Relaxed surfaces of MnV3Tc4 (Im-3m)

Miller indices refer to the conventional cell with roughly a = 6.0 Å. A slab's termination, or an adsorbate's site, needn't be the most stable one. Unless it was free, the lattice is the bulk crystal's, which may come from another functional.

A (110) slab (3 Mn, 12 Tc and 9 V atoms, net moment 8.1 μB), relaxed in r2SCAN+rVV10 with the first 8 atoms held:
24
Lattice="5.191 0 0 -1.7303 4.8941 0 0 0 25.1561" pbc="T T F"
V 0 0 11.518
Tc 2.595 0 11.518
Tc -0.865 2.447 11.518
Mn 1.73 2.447 11.518
Tc 0.865 1.224 13.638
V 3.461 1.224 13.638
V 0 3.671 13.638
Tc 2.595 3.671 13.638
Mn 0 0 7.176
Tc 2.595 0 7.388
Tc -0.865 2.447 7.388
V 1.73 2.447 7.397
Tc 0.864 1.222 9.401
V 3.485 1.206 9.376
V -0.024 3.688 9.376
Tc 2.597 3.672 9.401
Mn 0 0 15.757
Tc 2.595 0 15.772
Tc -0.865 2.447 15.772
V 1.73 2.447 15.781
V 3.493 1.2 17.773
Tc 0.884 1.251 17.843
Tc 2.576 3.643 17.843
V -0.033 3.694 17.773

A (211) slab (5 Mn, 20 Tc and 15 V atoms, net moment 16.1 μB), relaxed in r2SCAN+rVV10 with the first 16 atoms held:
40
Lattice="5.191 0 0 0 8.4768 0 0 0 25.5717" pbc="T T F"
V 0 2.119 10.951
Tc 2.595 2.119 10.951
V 0 6.358 10.951
Tc 2.595 6.358 10.951
Tc 0.865 0 12.174
Mn 3.461 0 12.174
Tc 0.865 4.238 12.174
V 3.461 4.238 12.174
V 1.73 2.119 13.398
Tc 4.326 2.119 13.398
V 1.73 6.358 13.398
Tc 4.326 6.358 13.398
V 0 0 14.621
Tc 2.595 0 14.621
Mn 0 4.238 14.621
Tc 2.595 4.238 14.621
Mn 5.061 0 7.233
Tc 2.694 4.238 7.375
Tc 2.5 0 7.5
V 5.149 4.238 7.473
Tc 0.846 2.127 8.495
V 3.438 2.123 8.508
Tc 0.846 6.35 8.495
V 3.438 6.354 8.508
V 1.742 0 9.73
Tc 4.346 0 9.732
Mn 1.758 4.238 9.711
Tc 4.339 4.238 9.742
Tc 0.852 2.102 15.84
Tc 0.852 6.374 15.84
V 3.433 2.11 15.853
V 3.433 6.366 15.853
V 1.761 4.238 17.042
Tc 4.322 0 17.074
Tc 4.376 4.238 17.103
Mn 1.733 0 17.17
V 0.092 2.115 18.119
Tc 2.656 2.221 18.13
Tc 2.656 6.256 18.13
V 0.092 6.362 18.119

A (100) slab (4 Mn, 16 Tc and 12 V atoms, net moment 13.3 μB), relaxed in r2SCAN+rVV10 with the first 16 atoms held:
32
Lattice="5.994 0 0 0 5.994 0 0 0 25.0496" pbc="T T F"
Tc 1.499 1.499 10.277
Tc 4.496 1.499 10.277
Tc 1.499 4.496 10.277
Tc 4.496 4.496 10.277
V 0 0 11.776
V 2.997 0 11.776
V 0 2.997 11.776
Mn 2.997 2.997 11.776
Tc 1.499 1.499 13.274
Tc 4.496 1.499 13.274
Tc 1.499 4.496 13.274
Tc 4.496 4.496 13.274
Mn 0 0 14.773
V 2.997 0 14.773
V 0 2.997 14.773
V 2.997 2.997 14.773
Tc 1.617 1.617 7.38
Tc 4.377 1.617 7.38
Tc 1.617 4.377 7.38
Tc 4.377 4.377 7.38
Mn 0 0 8.601
V 2.997 0 8.738
V 0 2.997 8.738
V 2.997 2.997 8.824
Tc 1.508 1.508 16.328
Tc 4.486 1.508 16.328
Tc 1.508 4.486 16.328
Tc 4.486 4.486 16.328
V 0 0 17.671
V 2.997 0 17.676
V 0 2.997 17.676
Mn 2.997 2.997 17.914

A (310) slab (6 Mn, 24 Tc and 18 V atoms, net moment 19.6 μB), relaxed in r2SCAN+rVV10 with the first 16 atoms held:
48
Lattice="5.994 0 0 -2.997 9.4774 0 0 0 24.9851" pbc="T T F"
Tc 1.499 1.895 11.071
Tc 4.496 1.895 11.071
V 0 6.634 11.071
V 2.997 6.634 11.071
V 0 0 12.019
Mn 2.997 0 12.019
Tc -1.499 4.739 12.019
Tc 1.499 4.739 12.019
V 0 2.843 12.966
V 2.997 2.843 12.966
Tc -1.499 7.582 12.966
Tc 1.499 7.582 12.966
Tc 1.499 0.948 13.914
Tc 4.496 0.948 13.914
V 0 5.686 13.914
Mn 2.997 5.686 13.914
V 2.997 4.659 7.445
Tc 1.596 0.216 7.453
Tc 4.398 0.216 7.453
V 0 4.632 7.477
Mn 2.997 7.633 8.033
Tc 1.527 2.796 8.206
Tc 4.467 2.796 8.206
V 0 7.647 8.261
Tc -1.502 5.698 9.125
Tc 1.502 5.698 9.125
V 0 0.899 9.175
V 2.997 0.936 9.248
Mn 0 3.776 10.1
Tc -1.501 8.505 10.098
Tc 1.501 8.505 10.098
V 2.997 3.775 10.156
V 2.997 8.531 14.837
Tc 1.498 3.798 14.852
Tc 4.496 3.798 14.852
V 0 8.54 14.889
Mn 0 1.853 15.823
V 2.997 1.91 15.818
Tc -1.496 6.633 15.849
Tc 1.496 6.633 15.849
Tc 1.528 0.011 16.732
Tc 4.466 0.011 16.732
V 0 4.595 16.735
V 2.997 4.679 16.74
V 2.997 7.697 17.506
Tc 1.588 2.911 17.552
Tc 4.406 2.911 17.552
Mn 0 7.545 17.792

A (321) slab (7 Mn, 28 Tc and 21 V atoms, net moment 22.1 μB), relaxed in r2SCAN+rVV10 with the first 20 atoms held:
56
Lattice="5.191 0 0 -1.7303 12.9486 0 0 0 25.7738" pbc="T T F"
Mn 0 2.775 11.285
Tc 2.595 2.775 11.285
Tc -0.865 9.249 11.285
V 1.73 9.249 11.285
Tc 0.865 0.462 12.086
V 3.461 0.462 12.086
V 0 6.937 12.086
Tc 2.595 6.937 12.086
Tc 0.865 4.624 12.887
V 3.461 4.624 12.887
Mn 0 11.099 12.887
Tc 2.595 11.099 12.887
V 1.73 2.312 13.688
Tc 4.326 2.312 13.688
Tc 0.865 8.787 13.688
V 3.461 8.787 13.688
V 0 0 14.489
Tc 2.595 0 14.489
Tc -0.865 6.474 14.489
Mn 1.73 6.474 14.489
V -0.099 1.382 7.485
Tc 2.559 1.49 7.45
Mn 1.675 11.996 7.975
Tc 2.527 5.433 8.224
Tc -0.897 12.055 8.191
V -0.094 5.516 8.259
Tc 0.805 3.247 8.866
V 3.396 3.231 8.9
V -0.011 9.701 8.991
Tc 2.554 9.735 8.984
Mn 3.47 7.423 9.577
V 1.745 0.891 9.665
Tc 4.308 0.906 9.705
Tc 0.863 7.4 9.68
V 1.76 5.106 10.475
Tc 4.333 5.099 10.497
Tc 0.852 11.553 10.477
V 3.435 11.56 10.465
V 0.016 4.194 15.306
Tc 2.61 4.177 15.29
Tc -0.876 10.635 15.291
V 1.722 10.628 15.29
Tc 0.856 1.863 16.063
Mn 3.449 1.851 16.083
V 0.022 8.315 16.083
Tc 2.62 8.315 16.116
V 3.453 6.039 16.783
Tc 0.851 5.991 16.875
V 0.036 12.495 16.891
Tc 2.619 12.492 16.894
Tc 0.969 10.219 17.478
V 1.829 3.621 17.607
Tc 4.355 3.735 17.621
Mn 3.601 10.159 17.742
V -0.036 1.44 18.27
Tc 2.465 1.415 18.39
